Relaxed crystal structures

LiEuHfF7 (Cmcm), relaxed in r2SCAN:
{"group": "Cmcm", "cell": {"a": 6.719, "b": 10.182, "c": 7.574}, "sites": [["Eu", "4a", 0, 0, 0], ["Hf", "4c", 0, 0.3111, 0.25], ["Li", "4c", 0, 0.6874, 0.25], ["F", "4c", 0, 0.505, 0.25], ["F", "8g", 0.1773, 0.14, 0.25], ["F", "8g", 0.3004, 0.3718, 0.25], ["F", "8f", 0, 0.2772, 0.5082]]}

EuHf(BO3)2 (R-3), relaxed in r2SCAN:
{"group": "R-3", "cell": {"a": 5.032, "c": 16.549}, "sites": [["Eu", "3a", 0, 0, 0], ["Hf", "3b", 0, 0, 0.5], ["B", "6c", 0, 0, 0.2398], ["O", "18f", 0.2403, -0.0567, 0.241]]}
